Relaxed point defects in BeAl4B2O10 (P-1)

Each is one defect in a periodic cell, named by the atoms that it adds and removes. Nearby atoms may have rearranged, and its site needn't be the most stable one. Unless it was free, the lattice is the bulk crystal's, which may come from another functional.

One interstitial H atom (Al16B8Be4HO40, net moment 1 μB), relaxed in r2SCAN with the lattice free:
69
Lattice="-0.7635 7.9303 -0.0233 3.8878 -3.2627 7.2105 13.9794 -11.1764 7.2421" pbc="T T T"
Al 0.284 6.49 0.778
B 1.233 1.458 0.996
O 2.604 -1.077 1.953
O 1.206 2.305 2.321
O 1.859 4.625 3.148
O 3.479 1.235 3.209
Al 2.752 2.965 3.177
Al 1.948 -1.628 3.608
O 5.729 -0.045 3.908
Al 5.058 1.689 4.022
O 4.313 3.438 4.043
B 5.044 -1.31 4.102
O 8.171 -1.217 4.549
O 3.534 -1.13 4.563
Al 7.296 0.451 4.628
O 7.389 -5.603 4.869
Al 2.836 0.644 4.903
O 5.663 -2.18 5.082
Be 5.042 -3.638 5.422
Be 9.75 -3.622 5.454
Al 9.735 -0.639 5.547
O 9.61 -6.958 5.573
O 4.403 1.055 5.677
O 8.144 -3.493 5.927
O 2.741 4.395 5.977
B 7.402 -4.702 6.185
Al 7.151 -1.949 6.157
O 6.601 0.049 6.355
O 12.048 -7.825 6.494
O 6.004 -4.391 6.519
O 10.631 -4.426 6.545
B 5.103 0.38 6.737
O 8.917 -1.055 7.133
O 4.491 -0.948 7.115
Al 8.937 -7.213 7.23
O 12.66 -5.552 7.267
O 8.176 -5.457 7.302
B 12.002 -6.849 7.682
O 11.042 -2.193 7.87
O 6.491 -2.097 7.871
O 5.064 1.315 7.955
O 10.511 -6.531 8.077
B 9.677 -1.826 8.24
Al 9.977 -4.55 8.272
O 14.397 -10.924 8.433
O 8.942 -3.029 8.516
H 13.257 -9.105 8.593
O 12.685 -7.464 8.776
Al 7.383 -5.868 8.897
O 7.513 0.451 8.871
Be 7.355 -2.897 8.985
Be 12.088 -2.858 9.007
O 11.461 -4.331 9.352
Al 14.286 -7.146 9.546
O 9.729 -0.906 9.564
Al 9.813 -6.961 9.823
O 13.581 -5.374 9.887
O 8.942 -5.293 9.899
B 12.071 -5.198 10.34
O 12.791 -9.973 10.423
Al 12.048 -8.198 10.429
O 11.376 -6.461 10.547
O 13.636 -7.753 11.22
O 15.261 -11.132 11.296
Al 14.368 -9.483 11.257
O 15.932 -8.816 12.108
O 14.508 -5.435 12.481
B 15.896 -7.972 13.415
Al 16.837 -13.023 13.642
